Relaxed structures from a DFT study of these cases:
- a regular Si-Si bond with added O near the interface of Si4O5N2 on Si(001)
- a regular Si-Si bond near the interface of Si4O5N2 on Si(001)

They can include metastable forms and reference structures, such as a clean host or a free molecule. Learned potentials proposed many of the starting structures, and made any amorphous part.

A periodic cell (H6N22O55Si154), relaxed in r2SCAN:
237
Lattice="11.5491 0 0 0 11.5491 0 -0.5436 -0.5228 28.8671" pbc="T T T"
O 10.907 7.29 0.164
O 3.3 11.326 0.321
O 0.391 11.352 0.294
Si 10.297 11.424 0.491
Si 9.294 3.846 0.568
O 5.15 6.022 0.592
Si 4.941 11.248 0.629
Si 2.191 3.56 0.651
Si 4.567 7.531 0.652
Si 5.195 3.285 0.828
Si 9.462 7.447 1.002
Si 2.266 7.587 1.008
Si 1.841 11.352 1.114
Si 9.553 1.791 1.806
O 5.544 8.069 1.842
Si 9.543 9.582 1.949
Si 5.467 5.236 2.039
Si 1.782 5.526 2.016
Si 5.479 1.456 2.133
Si 1.829 1.828 2.225
Si 9.368 5.517 2.228
Si 5.523 9.661 2.289
Si 1.809 9.423 2.37
Si 7.576 1.722 3.258
Si 11.344 1.862 3.405
Si 7.382 5.607 3.417
Si 11.393 5.56 3.423
Si 7.609 9.654 3.383
Si 3.637 5.56 3.499
Si 11.328 9.458 3.503
Si 3.687 1.726 3.623
Si 3.675 9.566 3.736
Si 7.486 3.65 4.731
Si 7.488 7.613 4.699
Si 7.573 -0.064 4.811
Si 11.342 7.501 4.803
Si 11.351 11.451 4.774
Si 3.687 3.687 4.91
Si 11.367 3.704 4.854
Si 3.683 7.512 4.866
Si 3.627 11.45 5.043
Si 9.396 7.535 6.13
Si 1.653 -0.109 6.245
Si 9.466 -0.103 6.185
Si 1.734 3.685 6.231
Si 5.631 3.673 6.209
Si 9.404 3.702 6.158
Si 1.72 7.536 6.179
Si 5.626 7.556 6.173
Si 5.644 11.43 6.208
Si 5.635 5.629 7.543
Si 9.406 5.633 7.534
Si 1.692 9.48 7.524
Si 5.598 9.484 7.533
Si 9.432 9.482 7.501
Si 1.71 1.783 7.607
Si 5.612 1.766 7.585
Si 9.442 1.795 7.565
Si 1.73 5.631 7.571
Si 3.667 1.754 8.914
Si 7.522 1.762 8.935
Si 3.684 5.637 8.906
Si 7.519 5.636 8.939
Si 11.34 5.637 8.92
Si 3.633 9.501 8.854
Si 7.516 9.494 8.887
Si 11.344 9.49 8.896
Si 11.351 1.783 8.953
Si 3.644 7.605 10.238
Si -0.188 -0.157 10.307
Si 3.647 -0.169 10.274
Si 7.505 -0.164 10.303
Si -0.189 3.701 10.287
Si 3.672 3.68 10.251
Si 7.503 3.687 10.265
Si -0.187 7.594 10.265
Si 7.51 7.595 10.261
Si 9.418 3.65 11.603
Si 1.76 3.661 11.625
Si 5.582 3.697 11.624
Si 1.738 7.565 11.646
Si 9.438 7.626 11.606
Si 5.564 7.677 11.593
Si 1.754 -0.172 11.68
Si 5.552 -0.152 11.653
Si 9.433 -0.167 11.666
Si 9.445 5.635 12.806
Si 5.512 5.717 12.834
Si 1.734 1.757 13.048
Si 5.542 1.767 13.009
Si 9.398 1.75 13.022
Si 1.746 5.59 12.95
Si 1.798 9.463 13.079
Si 5.616 9.536 13.102
Si 9.448 9.494 13.082
Si 7.492 5.801 14.024
Si -0.249 5.442 14.194
Si 3.679 5.694 14.313
Si -0.225 1.641 14.38
Si 7.453 1.738 14.383
Si 3.656 1.822 14.439
Si -0.147 9.387 14.415
Si 3.718 9.48 14.515
Si 7.553 9.638 14.519
Si 7.218 3.889 15.25
Si -0.101 7.316 15.544
Si 7.542 7.557 15.589
Si 11.014 3.559 15.664
Si 3.617 3.825 15.746
Si -0.18 -0.255 15.811
Si 3.737 -0.09 15.819
Si 3.755 7.509 15.869
Si 7.619 0.003 16.068
Si 8.928 3.866 16.703
Si 5.591 4.47 16.808
Si 9.498 7.062 16.774
O 0.487 3.789 16.933
Si 5.791 6.815 16.946
Si 1.754 0.194 17.027
H 1.755 1.687 17.027
Si 1.738 6.924 16.971
Si 5.574 -0.029 17.326
Si 1.929 4.468 17.263
N 9.286 5.4 17.407
Si 9.691 -0.032 17.479
O 8.253 2.736 17.751
O 1.371 7.941 18.219
O 5.356 10.114 18.21
O 6.023 3.961 18.347
N 9.784 7.613 18.413
O 10.259 1.133 18.523
N 5.637 1.345 18.459
O 6.294 6.982 18.505
O 9.495 10.229 18.451
Si 6.875 2.602 18.616
O 2.337 3.827 18.707
Si 9.712 5.979 18.942
Si 1.864 -0.026 19.367
Si 9.407 8.93 19.412
O 11.15 5.436 19.465
N 3.573 -0.1 19.641
O 3.424 8.672 19.59
Si 4.438 9.942 19.566
Si 1.81 8.409 19.699
Si 4.561 1.309 19.85
N 1.085 1.546 19.931
Si 7.152 7.056 19.882
Si 10.903 1.369 20.016
N 7.821 8.655 20.009
O 7.407 2.326 20.113
Si 2.008 3.07 20.111
N 8.493 5.909 20.12
N 1.201 10.024 20.073
N 3.526 2.494 20.688
O 1.354 7.118 20.666
O 7.604 -0.312 20.788
Si 0.45 5.713 20.827
O 10.383 9.056 20.757
O 5.439 9.706 20.811
O 10.643 0.043 20.902
O 10.173 2.542 20.876
H 6.156 6.832 20.93
O 1.334 4.311 21.02
Si 7.044 9.741 21.063
Si 7.092 1.171 21.234
Si -0.096 10.227 21.184
N 5.418 1.114 21.384
Si 9.017 5.645 21.731
N 10.749 5.882 22.031
Si 3.937 1.555 22.141
H 2.997 0.431 22.152
O 8.634 4.156 22.232
Si 9.288 2.682 22.253
O 8.054 1.636 22.444
O 8.096 6.692 22.557
O 7.339 9.272 22.601
O 0.528 10.39 22.685
Si 7.235 7.82 23.318
O 5.644 7.443 23.366
O 10.216 2.458 23.549
O 3.975 2.029 23.697
H 1.258 4.738 23.732
Si 10.958 6.167 23.721
O 10.794 7.751 24.075
Si 1.003 10.895 24.179
H 7.074 4.383 24.331
N 0.86 5.467 24.31
O 3.228 8.097 24.339
O 2.51 -0.07 24.4
O 9.647 5.535 24.46
O 0.057 0.561 24.653
Si 4.709 7.518 24.687
Si 10.487 1.68 24.938
N 7.837 7.751 24.922
Si 3.58 1.026 24.956
N 0.876 9.484 25.133
N 7.108 4.951 25.166
Si 8.383 6.085 25.318
Si 10.902 8.759 25.347
O 4.601 6.029 25.365
O 9.79 9.924 25.429
O 4.909 0.249 25.451
Si 2.198 8.506 25.547
O 9.196 0.933 25.574
N 5.38 8.619 25.827
O 10.982 2.797 25.983
Si 1.349 5.553 25.965
Si 7.061 8.832 26.038
N 7.274 10.554 26.028
O 3.026 1.943 26.166
Si 5.73 5.145 26.162
O 1.812 7.08 26.219
Si 8.899 11.03 26.231
O 2.476 4.47 26.391
Si 5.937 -0.087 26.674
O 10.875 7.92 26.725
O 2.962 9.383 26.659
N 5.095 3.673 26.793
N 8.867 6.154 26.944
Si 3.4 3.292 27.022
N 0.005 5.262 27.009
Si 4.455 9.099 27.178
O 6.49 1.298 27.313
Si -0.397 3.624 27.352
O 6.289 6.035 27.412
Si 10.455 6.514 27.426
O 7.457 8.381 27.555
O 9.229 11.039 27.824
Si 6.078 2.757 27.928
Si 7.622 6.793 27.947
N 5.106 10.53 27.896
O 0.727 2.834 28.19
O 4.371 7.883 28.221
O 9.898 3.609 28.339
O 7.435 3.453 28.467
H 1.204 7.31 28.521
N 3.189 2.998 28.738

A periodic cell (H6N22O55Si154), relaxed in r2SCAN:
237
Lattice="11.5491 0 0 0 11.5491 0 -0.5436 -0.5228 28.8671" pbc="T T T"
O 10.911 7.293 0.158
O 3.305 11.325 0.323
O 0.396 11.35 0.298
Si 10.301 11.417 0.496
Si 9.298 3.844 0.575
O 5.154 6.023 0.593
Si 4.946 11.248 0.627
Si 2.198 3.559 0.651
Si 4.572 7.532 0.654
Si 5.202 3.285 0.826
Si 9.467 7.445 1
Si 2.271 7.589 1.01
Si 1.846 11.351 1.118
Si 9.559 1.788 1.809
O 5.547 8.069 1.846
Si 5.471 5.236 2.039
Si 1.788 5.527 2.015
Si 9.548 9.578 1.956
Si 5.484 1.457 2.133
Si 1.836 1.828 2.229
Si 9.371 5.518 2.231
Si 5.529 9.662 2.29
Si 1.815 9.422 2.375
Si 7.581 1.721 3.262
Si 11.351 1.859 3.408
Si 7.385 5.608 3.42
Si 11.4 5.56 3.422
Si 7.613 9.653 3.388
Si 3.643 5.561 3.5
Si 11.334 9.456 3.509
Si 3.694 1.725 3.628
Si 3.682 9.567 3.74
Si 7.491 3.651 4.732
Si 7.493 7.612 4.705
Si 7.578 -0.065 4.818
Si 11.351 7.499 4.808
Si 11.358 11.449 4.78
Si 3.691 3.689 4.91
Si 11.374 3.705 4.854
Si 3.691 7.512 4.871
Si 3.635 11.45 5.051
Si 9.403 7.533 6.133
Si 9.472 -0.103 6.191
Si 1.739 3.686 6.232
Si 5.635 3.677 6.209
Si 9.41 3.705 6.157
Si 1.729 7.535 6.184
Si 5.633 7.557 6.182
Si 5.652 11.429 6.221
Si 1.66 -0.111 6.252
Si 5.641 5.628 7.55
Si 9.413 5.631 7.538
Si 1.702 9.476 7.532
Si 5.61 9.482 7.549
Si 9.44 9.478 7.505
Si 1.715 1.786 7.61
Si 5.616 1.776 7.587
Si 9.449 1.801 7.565
Si 1.737 5.63 7.576
Si 3.671 1.762 8.917
Si 7.528 1.776 8.932
Si 3.69 5.636 8.915
Si 7.526 5.632 8.945
Si 11.347 5.635 8.926
Si 3.641 9.498 8.868
Si 7.534 9.487 8.902
Si 11.351 9.487 8.901
Si 11.356 1.789 8.956
Si -0.184 -0.154 10.303
Si 3.651 -0.161 10.273
Si 7.517 -0.149 10.289
Si -0.182 3.703 10.298
Si 3.676 3.684 10.264
Si 7.514 3.691 10.28
Si -0.181 7.591 10.273
Si 3.652 7.599 10.254
Si 7.525 7.581 10.279
Si 5.569 -0.151 11.634
Si 1.763 3.668 11.642
Si 5.589 3.696 11.635
Si 9.43 3.655 11.624
Si 9.455 7.605 11.63
Si 5.575 7.661 11.609
Si 1.755 -0.161 11.675
Si 9.435 -0.141 11.657
Si 1.74 7.564 11.657
Si 9.485 5.619 12.862
Si 5.521 5.704 12.864
Si 5.565 1.753 13.002
Si 9.43 1.759 13.047
Si 1.748 5.595 12.976
Si 9.416 9.515 13.045
Si 1.738 1.759 13.058
Si 1.793 9.476 13.068
Si 5.62 9.545 13.084
Si 7.509 5.783 14.048
Si -0.209 5.442 14.284
Si 3.676 5.686 14.336
Si -0.2 1.695 14.431
Si 7.471 1.724 14.382
Si 3.68 1.798 14.418
Si -0.19 9.454 14.351
Si 3.726 9.498 14.49
Si 7.543 9.635 14.513
Si 7.321 3.861 15.281
Si -0.192 7.425 15.488
Si 7.507 7.559 15.595
Si 3.648 3.773 15.731
Si -0.199 -0.246 15.81
Si 3.725 -0.094 15.825
Si -0.284 3.574 15.843
Si 3.754 7.546 15.846
Si 7.611 -0.011 16.068
Si 9.052 3.852 16.745
Si 5.628 4.449 16.807
Si 9.459 7.096 16.782
Si 1.654 7.232 16.873
Si 1.729 0.131 17.046
H 1.681 1.626 17
Si 5.763 6.807 16.956
Si 1.731 4.103 17.081
Si 5.569 -0.039 17.325
N 9.255 5.431 17.393
O 1.684 5.7 17.439
Si 9.677 -0.048 17.49
O 8.297 2.754 17.785
O 1.331 8.213 18.135
O 5.348 10.107 18.216
O 6.042 3.954 18.354
N 9.77 7.615 18.428
N 5.644 1.341 18.453
O 2.042 3.441 18.533
O 6.263 6.982 18.515
O 9.478 10.217 18.465
O 10.246 1.103 18.552
Si 6.897 2.596 18.62
Si 9.663 5.981 18.939
Si 1.834 -0.052 19.406
Si 9.387 8.923 19.434
O 11.066 5.362 19.452
N 3.555 -0.107 19.63
O 3.399 8.668 19.594
Si 4.419 9.935 19.565
Si 1.776 8.443 19.67
Si 4.542 1.308 19.825
Si 7.118 7.06 19.895
N 1.027 1.445 20.03
N 7.796 8.656 20.02
Si 10.848 1.304 20.067
O 7.406 2.317 20.122
Si 1.925 2.974 20.074
N 8.453 5.908 20.122
N 1.181 10.027 20.133
O 1.306 7.095 20.537
N 3.482 2.491 20.636
O 7.569 -0.308 20.806
Si 0.423 5.685 20.759
O 10.369 9.019 20.777
O 5.414 9.702 20.818
O 10.545 -0.013 20.946
O 10.141 2.505 20.903
O 1.332 4.296 20.918
H 6.123 6.842 20.945
Si 7.018 9.741 21.074
Si 7.061 1.176 21.246
Si -0.134 10.206 21.225
N 5.384 1.137 21.369
Si 9.011 5.644 21.724
N 10.755 5.872 22.009
H 2.951 0.456 22.132
Si 3.899 1.573 22.114
O 8.627 4.159 22.237
Si 9.256 2.675 22.275
O 8.006 1.647 22.469
O 8.103 6.7 22.554
O 7.32 9.274 22.61
O 0.491 10.389 22.719
Si 7.233 7.818 23.32
O 5.644 7.431 23.37
O 10.187 2.447 23.567
O 3.953 2.035 23.676
H 1.28 4.751 23.724
Si 10.966 6.168 23.702
O 10.807 7.754 24.055
Si 0.997 10.899 24.199
H 7.072 4.387 24.322
N 0.863 5.467 24.305
O 3.227 8.093 24.342
O 2.509 -0.072 24.396
O 9.654 5.544 24.45
O 0.061 0.571 24.678
Si 4.708 7.512 24.689
Si 3.58 1.03 24.942
N 7.84 7.748 24.922
Si 10.478 1.679 24.955
N 0.877 9.484 25.147
N 7.113 4.95 25.16
Si 8.389 6.083 25.313
Si 10.902 8.754 25.337
O 4.913 0.258 25.437
O 4.602 6.024 25.367
O 9.789 9.92 25.423
O 9.193 0.927 25.595
Si 2.199 8.503 25.553
N 5.38 8.615 25.826
O 10.969 2.802 25.993
Si 1.35 5.55 25.962
Si 7.062 8.828 26.037
N 7.273 10.55 26.027
O 3.03 1.944 26.157
Si 5.735 5.141 26.16
O 1.815 7.076 26.222
Si 8.899 11.018 26.237
O 2.479 4.467 26.387
Si 5.936 -0.086 26.665
O 10.872 7.909 26.71
O 2.964 9.379 26.663
N 5.1 3.67 26.79
N 8.869 6.145 26.941
Si 3.405 3.29 27.018
N 0.009 5.26 27.01
Si 4.459 9.098 27.178
O 6.492 1.295 27.308
Si -0.394 3.625 27.361
O 6.293 6.03 27.411
Si 10.456 6.509 27.422
O 7.459 8.376 27.553
O 9.231 11.015 27.829
Si 6.084 2.754 27.926
Si 7.626 6.788 27.945
N 5.106 10.533 27.891
O 0.732 2.83 28.192
O 4.381 7.884 28.224
O 9.909 3.619 28.357
O 7.445 3.445 28.464
H 1.207 7.316 28.523
N 3.195 2.996 28.734

A periodic cell (H6N22O55Si154), relaxed in r2SCAN:
237
Lattice="11.5491 0 0 0 11.5491 0 -0.5436 -0.5228 28.8671" pbc="T T T"
O 10.907 7.296 0.17
O 3.308 11.328 0.322
O 0.399 11.353 0.294
Si 10.304 11.419 0.495
Si 2.194 3.558 0.649
Si 9.293 3.846 0.575
O 5.15 6.024 0.587
Si 4.575 7.536 0.649
Si 4.951 11.254 0.622
Si 5.198 3.285 0.824
Si 9.462 7.452 1.008
Si 2.276 7.589 1.009
Si 1.849 11.353 1.115
Si 9.566 1.79 1.807
O 5.563 8.072 1.83
Si 5.475 5.238 2.033
Si 1.795 5.527 2.014
Si 9.557 9.584 1.958
Si 5.494 1.458 2.13
Si 1.843 1.828 2.226
Si 9.376 5.52 2.231
Si 5.543 9.663 2.279
Si 1.825 9.424 2.371
Si 7.592 1.722 3.258
Si 11.361 1.861 3.404
Si 7.39 5.609 3.417
Si 11.409 5.563 3.418
Si 7.623 9.656 3.385
Si 3.653 5.563 3.498
Si 11.348 9.456 3.505
Si 3.705 1.726 3.622
Si 3.698 9.567 3.73
Si 7.508 3.651 4.728
Si 7.508 7.614 4.701
Si 7.595 -0.063 4.812
Si 11.393 3.708 4.847
Si 11.368 7.501 4.804
Si 11.378 11.449 4.771
Si 3.712 3.689 4.905
Si 3.71 7.515 4.866
Si 3.656 11.448 5.042
Si 9.432 3.707 6.148
Si 9.421 7.536 6.128
Si 1.683 -0.113 6.241
Si 9.495 -0.104 6.178
Si 1.761 3.687 6.225
Si 5.657 3.675 6.208
Si 1.749 7.536 6.178
Si 5.652 7.56 6.179
Si 5.672 11.43 6.214
Si 9.484 1.798 7.548
Si 5.668 5.629 7.545
Si 9.44 5.632 7.529
Si 1.728 9.478 7.525
Si 5.637 9.486 7.545
Si 9.466 9.484 7.498
Si 1.746 1.783 7.596
Si 5.645 1.771 7.585
Si 1.764 5.631 7.568
Si -0.158 1.783 8.94
Si 3.697 1.758 8.909
Si 7.572 1.768 8.914
Si 3.718 5.636 8.907
Si 7.558 5.632 8.937
Si 11.375 5.635 8.916
Si 3.669 9.502 8.862
Si 7.563 9.498 8.898
Si 11.379 9.492 8.894
Si 3.687 7.602 10.243
Si -0.143 -0.152 10.299
Si 3.683 -0.16 10.274
Si 7.564 -0.14 10.294
Si -0.146 3.695 10.278
Si 3.707 3.68 10.252
Si 7.558 3.679 10.257
Si -0.147 7.593 10.261
Si 7.567 7.587 10.264
Si 5.608 -0.121 11.626
Si 9.472 3.637 11.604
Si 1.792 3.667 11.629
Si 5.634 3.677 11.601
Si 1.774 7.57 11.643
Si 9.495 7.606 11.622
Si 5.62 7.669 11.585
Si 1.79 -0.16 11.683
Si 9.49 -0.149 11.667
Si 9.535 5.604 12.826
Si 5.592 5.687 12.8
Si 5.575 1.774 13.022
Si 1.784 5.601 12.953
Si 5.692 9.563 13.046
Si 1.767 1.768 13.059
Si 9.465 1.757 13.05
Si 1.844 9.469 13.073
Si 9.498 9.502 13.062
Si 7.563 5.742 14.007
Si -0.176 5.437 14.262
Si 3.753 5.688 14.252
Si -0.165 1.706 14.438
Si 7.499 1.714 14.379
Si -0.112 9.427 14.406
Si 3.808 9.537 14.445
Si 3.679 1.861 14.458
Si 7.604 9.633 14.495
Si 7.339 3.847 15.28
Si -0.14 7.369 15.536
Si 7.629 7.532 15.518
Si 4.058 7.546 15.701
Si -0.173 -0.233 15.818
Si 3.742 -0.073 15.813
Si -0.262 3.598 15.841
Si 3.596 3.883 15.765
Si 7.625 -0.025 16.064
Si 9.067 3.841 16.755
Si 5.643 4.451 16.793
Si 9.496 7.061 16.776
O 2.889 7.499 16.833
Si 5.947 6.784 16.888
Si 1.752 0.151 17.051
H 1.74 1.65 17.077
Si 1.65 4.382 17.121
Si 1.431 6.866 17.151
Si 5.569 -0.056 17.319
N 9.307 5.406 17.424
Si 9.679 -0.047 17.482
O 8.293 2.743 17.784
O 5.315 10.087 18.198
O 6.037 3.942 18.341
N 5.64 1.324 18.446
N 9.709 7.622 18.417
O 1.042 7.798 18.439
O 10.237 1.113 18.537
O 6.337 6.984 18.471
O 9.47 10.228 18.469
Si 6.89 2.584 18.614
O 1.966 3.662 18.57
Si 9.691 5.998 18.964
Si 1.821 -0.07 19.402
Si 9.364 8.931 19.43
O 11.132 5.465 19.492
O 3.325 8.656 19.544
Si 4.377 9.904 19.541
N 3.54 -0.122 19.631
Si 4.525 1.296 19.809
Si 1.727 8.366 19.786
Si 7.139 7.049 19.88
Si 10.842 1.319 20.049
N 1.021 1.467 19.985
N 7.782 8.655 20.03
O 7.389 2.306 20.12
Si 1.903 3.015 20.059
N 8.475 5.902 20.138
N 1.161 10.003 20.138
N 3.468 2.503 20.589
O 7.519 -0.323 20.804
O 1.366 7.083 20.813
O 10.348 9.021 20.775
O 5.371 9.656 20.794
O 10.542 -0.001 20.927
O 10.126 2.511 20.895
Si 0.433 5.69 20.866
H 6.117 6.808 20.901
O 1.305 4.273 20.997
Si 6.974 9.724 21.071
Si 7.033 1.167 21.243
Si -0.156 10.21 21.222
N 5.354 1.141 21.362
Si 8.99 5.627 21.75
H 2.892 0.503 22.108
Si 3.866 1.597 22.09
N 10.722 5.846 22.057
O 8.592 4.14 22.247
Si 9.237 2.662 22.27
O 7.993 1.625 22.46
O 8.073 6.685 22.565
O 7.274 9.263 22.61
O 0.461 10.401 22.719
Si 7.205 7.808 23.325
O 5.62 7.411 23.374
O 10.173 2.436 23.559
O 3.932 2.047 23.657
Si 10.942 6.154 23.738
H 1.225 4.704 23.761
O 10.79 7.74 24.085
Si 0.983 10.905 24.196
H 7.062 4.383 24.345
N 0.848 5.458 24.322
O 3.212 8.097 24.342
O 2.5 -0.067 24.382
O 9.629 5.529 24.477
O 0.057 0.579 24.689
Si 4.689 7.513 24.694
Si 3.568 1.04 24.925
N 7.82 7.75 24.925
Si 10.469 1.684 24.956
N 0.864 9.49 25.143
N 7.093 4.957 25.177
Si 8.368 6.088 25.33
O 4.904 0.273 25.424
O 4.581 6.032 25.388
Si 10.892 8.759 25.351
O 9.777 9.923 25.425
O 9.187 0.933 25.603
Si 2.185 8.51 25.551
N 5.366 8.625 25.82
O 10.961 2.817 25.985
Si 1.342 5.555 25.974
Si 7.047 8.835 26.037
N 7.263 10.557 26.023
O 3.019 1.954 26.143
Si 5.718 5.15 26.174
O 1.799 7.084 26.222
Si 8.889 11.023 26.24
O 2.469 4.475 26.403
Si 5.925 -0.076 26.653
O 10.864 7.927 26.733
O 2.95 9.389 26.661
N 5.09 3.675 26.795
Si 3.396 3.29 27.018
N -0.001 5.269 27.02
N 8.858 6.162 26.954
Si 4.445 9.109 27.173
O 6.486 1.303 27.299
Si -0.402 3.631 27.359
O 6.283 6.04 27.423
Si 10.448 6.519 27.433
O 7.441 8.388 27.557
O 9.224 11.014 27.831
Si 6.078 2.757 27.925
N 5.097 10.543 27.88
Si 7.614 6.803 27.956
O 0.725 2.834 28.19
O 4.369 7.893 28.218
O 9.898 3.617 28.351
O 7.436 3.448 28.469
H 1.209 7.314 28.523
N 3.191 2.987 28.733

A periodic cell (H6N22O55Si154), relaxed in HSE06:
237
Lattice="11.5491 0 0 0 11.5491 0 -0.5436 -0.5228 28.8671" pbc="T T T"
O 10.914 7.281 0.155
O 3.3 11.318 0.341
O 0.391 11.35 0.324
Si 10.299 11.414 0.518
Si 9.3 3.831 0.578
O 5.154 6.029 0.613
Si 4.94 11.244 0.634
Si 2.2 3.564 0.66
Si 4.572 7.535 0.678
Si 5.188 3.292 0.83
Si 9.474 7.44 0.994
Si 2.272 7.584 1.035
Si 1.844 11.35 1.134
Si 9.563 1.784 1.827
O 5.546 8.072 1.866
Si 1.795 5.522 2.037
Si 9.553 9.571 1.966
Si 5.48 1.459 2.134
Si 5.468 5.238 2.052
Si 1.842 1.83 2.237
Si 9.376 5.513 2.229
Si 5.528 9.663 2.303
Si 1.815 9.422 2.392
Si 7.579 1.719 3.266
Si 11.356 1.86 3.418
Si 7.39 5.604 3.424
Si 11.4 5.557 3.43
Si 7.616 9.65 3.394
Si 3.645 5.562 3.516
Si 11.334 9.453 3.523
Si 3.698 1.725 3.636
Si 3.683 9.569 3.752
Si 7.494 3.648 4.736
Si 7.496 7.609 4.708
Si 7.58 -0.066 4.821
Si 11.352 7.494 4.815
Si 11.36 11.449 4.786
Si 3.696 3.687 4.919
Si 11.376 3.705 4.862
Si 3.693 7.514 4.881
Si 3.638 11.452 5.06
Si 9.404 7.53 6.137
Si 9.474 -0.103 6.194
Si 1.743 3.686 6.238
Si 5.641 3.676 6.215
Si 9.411 3.703 6.161
Si 1.73 7.533 6.189
Si 5.637 7.556 6.186
Si 5.657 11.428 6.224
Si 1.662 -0.111 6.257
Si 9.415 5.63 7.54
Si 1.704 9.475 7.534
Si 9.443 9.477 7.505
Si 1.718 1.786 7.612
Si 5.62 1.774 7.59
Si 9.451 1.799 7.567
Si 1.74 5.629 7.58
Si 5.644 5.628 7.552
Si 5.614 9.481 7.55
Si 3.674 1.761 8.916
Si 7.532 1.774 8.934
Si 3.694 5.636 8.915
Si 7.529 5.632 8.946
Si 11.349 5.635 8.926
Si 3.644 9.498 8.866
Si 7.538 9.486 8.902
Si 11.353 9.488 8.9
Si 11.359 1.788 8.957
Si -0.181 -0.155 10.301
Si 3.655 -0.162 10.271
Si 7.521 -0.151 10.288
Si -0.179 3.702 10.296
Si 3.68 3.683 10.261
Si 7.518 3.691 10.278
Si -0.178 7.591 10.27
Si 3.655 7.6 10.252
Si 7.528 7.581 10.278
Si 5.572 -0.152 11.63
Si 1.766 3.669 11.637
Si 5.593 3.693 11.629
Si 9.434 3.655 11.62
Si 9.459 7.607 11.626
Si 5.578 7.662 11.604
Si 1.758 -0.161 11.672
Si 9.439 -0.141 11.654
Si 1.742 7.565 11.653
Si 9.49 5.62 12.853
Si 5.524 5.702 12.852
Si 5.57 1.752 12.995
Si 9.433 1.759 13.041
Si 1.752 5.596 12.969
Si 9.419 9.515 13.042
Si 1.742 1.76 13.05
Si 1.796 9.476 13.065
Si 5.624 9.544 13.079
Si 7.511 5.784 14.031
Si -0.205 5.445 14.275
Si 3.682 5.684 14.325
Si -0.188 9.456 14.348
Si -0.196 1.698 14.421
Si 7.475 1.724 14.373
Si 3.684 1.798 14.408
Si 3.729 9.496 14.482
Si 7.545 9.636 14.508
Si 7.327 3.864 15.267
Si -0.187 7.425 15.484
Si 7.511 7.553 15.577
Si 3.652 3.773 15.716
Si -0.198 -0.239 15.8
Si 3.725 -0.094 15.814
Si -0.283 3.578 15.829
Si 3.764 7.541 15.832
Si 7.61 -0.007 16.06
Si 9.053 3.855 16.736
Si 5.633 4.449 16.788
Si 9.459 7.088 16.769
Si 5.774 6.805 16.945
Si 1.666 7.225 16.861
Si 1.73 0.149 17.03
H 1.684 1.645 16.963
Si 1.735 4.097 17.065
Si 5.562 -0.031 17.318
N 9.262 5.429 17.391
O 1.693 5.693 17.411
Si 9.676 -0.043 17.48
O 8.289 2.751 17.761
O 1.355 8.201 18.128
O 5.343 10.12 18.209
O 6.04 3.949 18.331
N 5.636 1.348 18.438
N 9.754 7.621 18.41
O 9.473 10.218 18.444
O 2.037 3.441 18.52
O 6.28 6.986 18.499
O 10.243 1.098 18.551
Si 6.894 2.595 18.601
Si 9.662 5.993 18.934
Si 1.835 -0.043 19.391
Si 9.386 8.931 19.418
O 11.065 5.388 19.454
N 3.555 -0.096 19.617
O 3.407 8.679 19.594
Si 4.421 9.948 19.559
Si 1.788 8.446 19.661
Si 4.538 1.319 19.812
Si 7.125 7.073 19.884
N 1.026 1.45 20.015
N 7.8 8.669 20.015
Si 10.85 1.299 20.062
O 7.405 2.311 20.099
Si 1.922 2.981 20.061
N 8.458 5.925 20.122
N 1.189 10.031 20.113
O 1.316 7.104 20.534
N 3.476 2.494 20.626
O 10.381 9.023 20.748
O 7.567 -0.303 20.823
Si 0.427 5.7 20.756
O 5.416 9.716 20.808
O 10.56 -0.019 20.938
O 10.144 2.487 20.912
O 1.33 4.306 20.902
H 6.123 6.858 20.93
Si 7.017 9.746 21.073
Si 7.055 1.185 21.234
Si -0.121 10.201 21.208
N 5.38 1.152 21.349
Si 9.016 5.655 21.722
N 10.76 5.89 22.008
H 2.953 0.453 22.119
Si 3.896 1.574 22.101
O 8.647 4.164 22.222
Si 9.253 2.674 22.275
O 7.987 1.669 22.458
O 8.093 6.696 22.552
O 7.309 9.265 22.604
O 0.504 10.374 22.703
Si 7.222 7.813 23.317
O 5.635 7.43 23.372
O 10.162 2.435 23.58
O 3.959 2.025 23.664
H 1.289 4.775 23.71
Si 10.962 6.174 23.703
O 10.801 7.755 24.068
Si 0.997 10.89 24.185
H 7.077 4.379 24.334
N 0.852 5.464 24.306
O 2.5 -0.061 24.385
O 9.646 5.55 24.439
O 3.228 8.081 24.35
O 0.046 0.551 24.655
Si 4.71 7.507 24.697
Si 3.581 1.029 24.933
N 7.826 7.747 24.919
Si 10.474 1.661 24.959
N 0.882 9.478 25.14
N 7.116 4.949 25.165
Si 8.386 6.089 25.307
O 4.903 0.245 25.436
O 4.614 6.021 25.374
Si 10.907 8.75 25.35
O 9.787 9.904 25.46
O 9.2 0.909 25.614
Si 2.197 8.49 25.555
N 5.375 8.61 25.837
O 10.982 2.773 25.999
Si 1.344 5.54 25.96
Si 7.055 8.825 26.041
N 7.268 10.546 26.042
O 3.044 1.95 26.147
Si 5.744 5.139 26.167
O 1.811 7.063 26.221
Si 8.896 11.007 26.263
O 2.476 4.462 26.381
Si 5.922 -0.094 26.668
O 10.892 7.899 26.717
O 2.959 9.359 26.67
N 5.102 3.673 26.799
N 8.875 6.155 26.931
Si 3.406 3.292 27.016
N 0.003 5.245 27.003
Si 4.453 9.09 27.19
O 6.464 1.29 27.312
Si -0.401 3.611 27.36
O 6.305 6.022 27.42
Si 10.461 6.502 27.42
O 7.457 8.37 27.552
Si 6.073 2.748 27.935
Si 7.636 6.787 27.939
N 5.094 10.527 27.897
O 9.222 11.01 27.855
O 0.719 2.838 28.216
O 4.377 7.889 28.249
O 9.89 3.601 28.339
O 7.434 3.416 28.49
H 1.213 7.295 28.545
N 3.189 3.002 28.732
